Relaxed structures: Cmcm SnSe(010) on Pm-3m BaZrO3(100)

5 cells of SnSe(010) on 5 of BaZrO3(100), with [20-1] along [012]; the film is strained by −0.8% and −1.4% in the plane and +0.8% along its normal. The learned potential PET-MAD placed the film on the substrate, for up to three pairs of terminations. DFT then relaxed up to 6 Å on each side of the interface, with the rest of the substrate held and the rest of the film rigid, and the same atoms of each slab alone.

The interface (25 Ba, 75 O, 40 Se, 40 Sn and 25 Zr atoms), relaxed in r2SCAN+rVV10:
205
Lattice="4.1947 8.3894 0 -8.3894 4.1947 0 0 0 56" pbc="T T F"
O -2.106 2.092 6.767
O -6.301 6.287 6.767
O -2.106 6.287 6.767
O 2.089 6.287 6.767
O -2.106 10.481 6.767
Ba -8.383 4.197 6.917
Ba -4.188 4.197 6.917
Ba 0.007 4.197 6.917
Ba -4.188 8.392 6.917
Ba 0.007 8.392 6.917
Zr -2.097 2.097 8.808
O -0.001 2.091 8.834
O -6.294 4.192 8.834
O -2.1 4.192 8.834
O 2.095 4.192 8.834
Zr -6.291 6.291 8.808
O -4.196 6.285 8.834
Zr -2.097 6.291 8.808
O -0.001 6.285 8.834
Zr 2.098 6.291 8.808
O -2.1 8.387 8.834
O 2.095 8.387 8.834
O -4.196 10.48 8.834
Zr -2.097 10.486 8.808
O -0.001 10.48 8.834
Ba 0 -0.001 10.982
O -2.098 2.096 10.959
Ba -4.195 4.194 10.982
Ba 0 4.194 10.982
O -6.293 6.29 10.959
O -2.098 6.29 10.959
O 2.097 6.29 10.959
Ba -4.194 8.389 10.982
Ba 0 8.389 10.982
O -2.098 10.485 10.959
O -4.195 2.097 13.049
Zr -2.097 2.097 13.049
O 0 2.097 13.049
O -6.292 4.195 13.049
O -2.097 4.195 13.049
O 2.097 4.195 13.049
Zr -6.292 6.292 13.049
O -4.195 6.292 13.049
Zr -2.097 6.292 13.049
O 0 6.292 13.049
Zr 2.097 6.292 13.049
O -2.097 8.389 13.049
O 2.097 8.389 13.049
O -4.195 10.487 13.049
Zr -2.097 10.487 13.049
Ba 0 0 15.146
O -2.097 2.097 15.146
Ba -4.195 4.195 15.146
Ba 0 4.195 15.146
O -6.292 6.292 15.146
O -2.097 6.292 15.146
O 2.097 6.292 15.146
Ba -4.195 8.389 15.146
Ba 0 8.389 15.146
O -2.097 10.487 15.146
O -4.195 2.097 17.243
Zr -2.097 2.097 17.243
O 0 2.097 17.243
O -6.292 4.195 17.243
O -2.097 4.195 17.243
O 2.097 4.195 17.243
Zr -6.292 6.292 17.243
O -4.195 6.292 17.243
Zr -2.097 6.292 17.243
O 0 6.292 17.243
Zr 2.097 6.292 17.243
O -2.097 8.389 17.243
O 2.097 8.389 17.243
O -4.195 10.487 17.243
Zr -2.097 10.487 17.243
Ba 0 0 19.341
O -2.097 2.097 19.341
Ba -4.195 4.195 19.341
Ba 0 4.195 19.341
O -6.292 6.292 19.341
O -2.097 6.292 19.341
O 2.097 6.292 19.341
Ba -4.195 8.389 19.341
Ba 0 8.389 19.341
O -2.097 10.487 19.341
Zr -2.099 2.111 21.428
O 0.003 2.092 21.429
O -6.281 4.197 21.418
O -2.096 4.197 21.37
O 2.087 4.193 21.422
Zr -6.292 6.293 21.416
O -4.194 6.299 21.423
Zr -2.098 6.28 21.426
O -0.005 6.301 21.415
Zr 2.094 6.294 21.417
O -4.194 10.486 21.411
Zr -2.096 10.487 21.419
O 0.005 10.479 21.414
O -2.098 8.379 21.464
O 2.101 8.401 21.46
O -6.279 6.286 23.545
O 2.074 6.269 23.504
O -2.074 10.521 23.51
O -2.095 2.259 23.563
Ba -8.385 4.202 23.563
Ba -4.206 4.2 23.601
Ba 0.007 4.194 23.597
O -2.107 6.139 23.572
Ba -4.2 8.387 23.568
Ba -0.001 8.394 23.57
O -2.108 8.4 25.439
O 2.115 8.386 25.423
O -4.195 10.487 25.4
O -4.189 2.107 25.459
O -0.006 2.111 25.495
O -6.322 4.198 25.518
Zr -6.297 6.298 25.535
O -4.183 6.29 25.531
O -0.001 6.285 25.464
Zr 2.114 6.267 25.502
O -6.265 8.391 25.495
Zr -2.12 10.523 25.511
Zr -2.111 2.014 25.568
Zr -2.083 6.384 25.573
O -2.086 4.192 26.092
Sn -2.054 4.203 28.26
Se -2.49 1.338 28.529
Sn -7.871 4.92 28.48
Sn 1.208 6.685 28.533
Sn -4.597 7.625 28.485
Sn -1.088 10.045 28.499
Se -1.594 7.174 28.559
Se 0.884 3.834 28.668
Se -4.977 4.692 28.658
Se -4.141 10.54 28.716
Se -1.187 10.131 31.146
Se 0.448 0.921 31.201
Se 1.296 6.819 31.168
Se -4.56 7.622 31.213
Sn -2.419 1.337 31.4
Sn 0.804 3.755 31.405
Sn -4.932 4.61 31.392
Sn -1.705 7.016 31.416
Sn -4.149 10.47 31.448
Se -2.061 4.253 31.452
Sn -3.695 3.02 34.373
Sn -0.34 5.537 34.373
Sn -6.212 6.376 34.373
Sn 3.016 8.053 34.373
Sn -2.857 8.892 34.373
Se -0.756 2.603 34.651
Se -6.629 3.442 34.651
Se -3.273 5.959 34.651
Se 0.083 8.476 34.651
Se -5.79 9.315 34.651
Se -3.693 3.022 37.093
Se -0.337 5.538 37.093
Se -6.21 6.377 37.093
Se 3.019 8.055 37.093
Se -2.854 8.894 37.093
Sn -0.758 2.599 37.372
Sn -6.63 3.438 37.372
Sn -3.274 5.955 37.372
Sn 0.081 8.471 37.372
Sn -5.791 9.31 37.372
Sn -2.018 4.278 40.285
Sn -7.89 5.117 40.285
Sn 1.338 6.795 40.285
Sn -4.534 7.634 40.285
Sn -1.179 10.151 40.285
Se -2.434 1.345 40.563
Se 0.922 3.861 40.563
Se -4.951 4.7 40.563
Se -1.595 7.217 40.563
Se -4.112 10.573 40.563
Se -2.015 4.28 43.006
Se -7.887 5.119 43.006
Se 1.341 6.797 43.006
Se -4.532 7.636 43.006
Se -1.176 10.153 43.006
Sn -2.436 1.34 43.285
Sn 0.92 3.857 43.285
Sn -4.952 4.696 43.285
Sn -1.597 7.213 43.285
Sn -4.113 10.569 43.285
Sn -4.015 2.885 46.223
Sn -0.659 5.402 46.223
Sn -6.532 6.241 46.223
Sn 2.696 7.919 46.223
Sn -3.176 8.758 46.223
Se -0.904 2.584 46.509
Se -6.777 3.423 46.509
Se 2.452 5.101 46.509
Se -3.421 5.94 46.509
Se -0.065 8.457 46.509
Se -3.819 2.998 48.929
Se -0.463 5.515 48.929
Se -6.336 6.354 48.929
Se 2.893 8.031 48.929
Se -2.98 8.87 48.929
Sn -1.021 2.475 49.22
Sn 2.334 4.992 49.22
Sn -3.538 5.831 49.22
Sn -0.183 8.348 49.22
Sn -2.699 11.704 49.22

The strained slab of Cmcm SnSe(010) alone (40 Se and 40 Sn atoms), relaxed in r2SCAN+rVV10:
80
Lattice="4.1947 8.3894 0 -8.3894 4.1947 0 0 0 34.56" pbc="T T F"
Sn 0.036 1.085 6.911
Sn -2.481 4.441 6.912
Sn 0.874 6.957 6.911
Sn -4.998 7.796 6.911
Sn -1.643 10.314 6.91
Se -2.77 1.602 7.191
Se 0.585 4.119 7.19
Se -5.287 4.958 7.19
Se -1.932 7.475 7.19
Se -4.449 10.83 7.19
Se 0.166 1.179 9.619
Se -2.352 4.535 9.619
Se 1.004 7.052 9.619
Se -4.869 7.891 9.619
Se -1.512 10.407 9.618
Sn -2.912 1.488 9.91
Sn 0.444 4.004 9.91
Sn -5.428 4.844 9.91
Sn -2.073 7.361 9.909
Sn -4.59 10.716 9.91
Sn -3.886 3.271 12.826
Sn -0.53 5.788 12.826
Sn -6.403 6.627 12.826
Sn 2.826 8.304 12.826
Sn -3.047 9.143 12.826
Se -0.946 2.854 13.104
Se -6.819 3.693 13.104
Se 2.41 5.371 13.104
Se -3.463 6.21 13.104
Se -0.107 8.726 13.104
Se -3.883 3.272 15.547
Se -0.527 5.789 15.547
Se -6.4 6.628 15.547
Se 2.829 8.306 15.547
Se -3.044 9.145 15.547
Sn -0.948 2.85 15.826
Sn -6.821 3.689 15.826
Sn 2.408 5.367 15.826
Sn -3.465 6.206 15.826
Sn -0.109 8.722 15.826
Sn 0.309 1.173 18.739
Sn -2.208 4.529 18.739
Sn 1.148 7.046 18.739
Sn -4.725 7.885 18.739
Sn -1.369 10.402 18.739
Se -2.624 1.595 19.017
Se 0.732 4.112 19.017
Se -5.141 4.951 19.017
Se -1.785 7.468 19.017
Se -4.302 10.824 19.017
Se 0.312 1.175 21.46
Se -2.205 4.531 21.46
Se 1.151 7.048 21.46
Se -4.722 7.887 21.46
Se -1.366 10.403 21.46
Sn -2.626 1.591 21.739
Sn 0.73 4.108 21.739
Sn -5.143 4.947 21.739
Sn -1.787 7.464 21.739
Sn -4.304 10.82 21.739
Sn -4.206 3.136 24.676
Sn -0.85 5.653 24.676
Sn -6.722 6.492 24.676
Sn 2.506 8.17 24.676
Sn -3.367 9.009 24.676
Se -1.094 2.835 24.962
Se -6.967 3.674 24.962
Se 2.261 5.352 24.962
Se -3.611 6.191 24.962
Se -0.255 8.707 24.962
Se -4.009 3.249 27.383
Se -0.653 5.766 27.383
Se -6.526 6.604 27.383
Se 2.703 8.282 27.383
Se -3.17 9.121 27.383
Sn -1.212 2.726 27.674
Sn -7.084 3.565 27.674
Sn 2.144 5.243 27.674
Sn -3.729 6.082 27.674
Sn -0.373 8.599 27.674

The interface (25 Ba, 75 O, 40 Se, 40 Sn and 25 Zr atoms), relaxed in r2SCAN+rVV10:
205
Lattice="4.1947 8.3894 0 -8.3894 4.1947 0 0 0 56" pbc="T T F"
Zr -2.099 2.093 6.748
O 0.002 2.095 6.72
O -6.289 4.192 6.721
O -2.094 4.192 6.721
Zr -6.294 6.288 6.748
O -4.192 6.289 6.72
Zr -2.099 6.288 6.748
O 0.002 6.289 6.72
Zr 2.096 6.288 6.748
O -6.289 8.387 6.721
O -2.094 8.387 6.721
O 2.101 8.387 6.721
O -4.192 10.484 6.72
Zr -2.099 10.483 6.748
O 0.002 10.484 6.72
O -2.095 2.096 8.731
Ba -4.197 4.192 8.655
Ba -0.002 4.192 8.655
O -6.29 6.29 8.731
O -2.095 6.29 8.731
O 2.1 6.291 8.731
Ba -4.197 8.387 8.655
Ba -0.002 8.387 8.655
Ba 4.193 8.387 8.655
O -2.095 10.485 8.731
O 0.001 2.095 10.841
O -6.289 4.194 10.843
O -2.094 4.194 10.843
O -4.193 6.289 10.841
O 0.001 6.289 10.841
O -6.289 8.388 10.843
O -2.094 8.388 10.843
O 2.1 8.388 10.843
O -4.193 10.484 10.841
O 0.001 10.484 10.841
Zr -2.1 2.096 10.851
Zr -6.294 6.291 10.851
Zr -2.1 6.291 10.851
Zr 2.095 6.291 10.851
Zr -2.1 10.486 10.851
Ba 0 0 12.926
O -2.097 2.097 12.926
Ba -4.195 4.195 12.926
Ba 0 4.195 12.926
O -6.292 6.292 12.926
O -2.097 6.292 12.926
O 2.097 6.292 12.926
Ba -4.195 8.389 12.926
Ba 0 8.389 12.926
O -2.097 10.487 12.926
O -4.195 2.097 15.023
Zr -2.097 2.097 15.023
O 0 2.097 15.023
O -6.292 4.195 15.023
O -2.097 4.195 15.023
O 2.097 4.195 15.023
Zr -6.292 6.292 15.023
O -4.195 6.292 15.023
Zr -2.097 6.292 15.023
O 0 6.292 15.023
Zr 2.097 6.292 15.023
O -2.097 8.389 15.023
O 2.097 8.389 15.023
O -4.195 10.487 15.023
Zr -2.097 10.487 15.023
Ba 0 0 17.12
O -2.097 2.097 17.12
Ba -4.195 4.195 17.12
Ba 0 4.195 17.12
O -6.292 6.292 17.12
O -2.097 6.292 17.12
O 2.097 6.292 17.12
Ba -4.195 8.389 17.12
Ba 0 8.389 17.12
O -2.097 10.487 17.12
O -4.195 2.097 19.218
Zr -2.097 2.097 19.218
O 0 2.097 19.218
O -6.292 4.195 19.218
O -2.097 4.195 19.218
O 2.097 4.195 19.218
Zr -6.292 6.292 19.218
O -4.195 6.292 19.218
Zr -2.097 6.292 19.218
O 0 6.292 19.218
Zr 2.097 6.292 19.218
O -2.097 8.389 19.218
O 2.097 8.389 19.218
O -4.195 10.487 19.218
Zr -2.097 10.487 19.218
Ba -4.226 4.22 21.287
Ba 0.024 4.225 21.285
O -2.072 6.247 21.297
O -6.339 6.268 21.297
O 2.074 6.336 21.296
Ba -4.195 8.386 21.302
Ba -0.026 8.36 21.287
O -2.057 10.514 21.296
Ba -4.165 12.56 21.285
O -2.09 2.103 21.375
O 2.078 4.192 23.331
O -4.192 6.275 23.326
O -2.082 8.394 23.328
O -4.198 10.506 23.337
Zr -2.096 2.1 23.416
O -6.296 4.196 23.402
O 0 6.291 23.401
Zr 2.107 6.286 23.446
Zr -2.104 10.475 23.448
O -4.172 2.1 23.528
Zr -6.289 6.302 23.452
Zr -2.109 6.296 23.454
O 2.099 8.413 23.534
O -0.024 2.099 23.556
O -2.096 4.172 23.554
Ba -4.265 4.233 25.382
Ba 0.061 4.263 25.387
Ba -0.041 8.348 25.371
Ba -4.189 8.377 25.445
Ba -4.155 12.523 25.378
O 2.1 6.162 25.454
O -6.144 6.306 25.456
O -2.105 6.441 25.456
O -2.219 10.487 25.456
O -2.122 2.079 25.803
Sn -2.016 2.139 27.887
Se -4.823 2.661 28.627
Sn 1.471 4.837 28.609
Sn -4.598 5.64 28.617
Se 1.864 7.684 28.603
Sn -1.195 7.912 28.639
Sn -3.464 11.35 28.622
Se -1.462 5.14 28.675
Se -7.369 5.988 28.672
Se -3.992 8.524 28.834
Se 1.468 4.762 31.279
Se -4.419 5.596 31.279
Se -1.057 8.112 31.288
Se -3.569 11.453 31.284
Sn 0.871 1.774 31.412
Se -1.917 2.222 31.41
Sn -4.768 2.557 31.401
Sn -1.566 4.994 31.424
Sn 1.861 7.742 31.37
Sn -4.085 8.462 31.616
Sn -0.208 3.526 34.428
Sn -6.081 4.365 34.428
Sn -2.725 6.882 34.428
Sn 0.631 9.399 34.428
Sn -5.242 10.238 34.428
Se -0.624 0.592 34.706
Se -3.141 3.948 34.706
Se 0.215 6.465 34.706
Se -5.658 7.304 34.706
Se -2.302 9.821 34.706
Se -0.205 3.528 37.149
Se -6.078 4.367 37.149
Se -2.722 6.884 37.149
Se 0.634 9.4 37.149
Se -5.239 10.239 37.149
Sn -0.626 0.588 37.428
Sn -3.143 3.944 37.428
Sn 0.213 6.461 37.428
Sn -5.66 7.3 37.428
Sn -2.304 9.817 37.428
Sn -1.886 2.268 40.341
Sn 1.47 4.785 40.341
Sn -4.403 5.623 40.341
Sn -1.047 8.14 40.341
Sn -3.564 11.496 40.341
Se -4.819 2.69 40.619
Se -1.463 5.207 40.619
Se -7.336 6.046 40.619
Se 1.892 7.723 40.619
Se -3.98 8.562 40.619
Se -1.883 2.269 43.062
Se 1.472 4.786 43.062
Se -4.4 5.625 43.062
Se -1.044 8.142 43.062
Se -3.561 11.498 43.062
Sn -4.821 2.686 43.341
Sn -1.465 5.202 43.341
Sn -7.338 6.041 43.341
Sn 1.891 7.719 43.341
Sn -3.982 8.558 43.341
Sn -0.528 3.391 46.278
Sn -6.401 4.23 46.278
Sn 2.828 5.908 46.278
Sn -3.045 6.747 46.278
Sn 0.311 9.264 46.278
Se -0.773 0.574 46.564
Se -3.289 3.929 46.564
Se 0.066 6.446 46.564
Se -5.806 7.285 46.564
Se -2.45 9.802 46.564
Se -0.331 3.504 48.985
Se -6.204 4.343 48.985
Se -2.848 6.86 48.985
Se 0.507 9.377 48.985
Se -5.365 10.216 48.985
Sn -0.89 0.465 49.276
Sn -3.407 3.82 49.276
Sn -0.051 6.337 49.276
Sn -5.924 7.176 49.276
Sn -2.568 9.693 49.276
